Relaxed point defects in Co8Ga (I4/mmm)

Each is one defect in a periodic cell, named by the atoms that it adds and removes. Nearby atoms may have rearranged, and its site needn't be the most stable one. Unless it was free, the lattice is the bulk crystal's, which may come from another functional.

One interstitial Ne atom (Co64Ga8Ne, net moment 113.8 μB), relaxed in r2SCAN with the lattice free:
73
Lattice="0 -7.5603 7.1304 7.5794 0.0093 7.1402 -7.5794 0.0093 7.1402" pbc="T T T"
Co -0.17 -2.577 3.532
Ga -0.005 -0.016 3.545
Co -2.567 -0.023 3.585
Co -1.246 -3.775 5.381
Co 1.131 -3.838 5.414
Co -1.321 -1.309 5.382
Co -3.79 -1.22 5.378
Co 3.79 -1.207 5.352
Co 1.203 -1.202 5.472
Co 2.48 -2.482 7.085
Co 2.576 -0.005 7.125
Co 5.004 -0.005 7.125
Ga 0.023 -7.518 7.179
Co -0.003 -4.998 7.173
Co -0.019 -2.555 7.163
Co -5.084 -2.469 7.184
Co -2.495 -2.469 7.184
Ga -3.79 -4.163 8.648
Co -3.79 -0.852 8.671
Co -1.317 -6.254 8.936
Co 1.335 -6.248 8.926
Co -1.23 -3.764 8.922
Co 1.243 -3.779 8.888
Ga 3.79 -3.741 8.891
Co -6.281 -1.288 8.919
Co -1.298 -1.288 8.919
Co 1.337 -1.299 8.896
Co 3.79 -1.251 8.897
Co 6.242 -1.299 8.896
Ne -3.79 -2.451 9.953
Co 2.57 -7.545 10.71
Co -5.093 -5.073 10.681
Co -2.486 -5.073 10.681
Co 2.485 -5.052 10.721
Co 5.095 -5.052 10.721
Co 0.009 -4.977 10.684
Co 0.17 -2.567 10.672
Co 2.535 -2.474 10.725
Co 5.044 -2.474 10.725
Ga 0.005 -0.007 10.685
Co 2.567 -0.014 10.725
Co -5.541 -2.462 10.985
Co -2.039 -2.462 10.985
Co -3.79 -6.316 12.438
Co 1.277 -6.261 12.448
Co 6.303 -6.261 12.448
Co -6.293 -6.247 12.447
Co -1.287 -6.247 12.447
Co 3.79 -6.339 12.478
Ga -3.79 -3.78 12.451
Co 1.246 -3.765 12.522
Ga 3.79 -3.773 12.531
Co 1.321 -1.3 12.523
Co -1.131 -3.829 12.554
Co -1.203 -1.193 12.612
Co -5.043 -7.488 14.168
Co -2.537 -7.488 14.168
Co 2.404 -5.157 14.195
Co 5.175 -5.157 14.195
Co -5.095 -5.057 14.237
Co -2.485 -5.057 14.237
Co -2.48 -2.473 14.225
Ga -0.023 -7.508 14.319
Co 0.003 -4.989 14.313
Co 0.019 -2.546 14.303
Co -1.243 -3.77 16.028
Co 3.79 -6.475 16.076
Co -3.79 -6.196 16.059
Co -1.335 -6.239 16.067
Co 1.317 -6.245 16.076
Co 1.23 -3.755 16.063
Co -0.009 -4.967 17.824
Co -2.57 -7.536 17.85
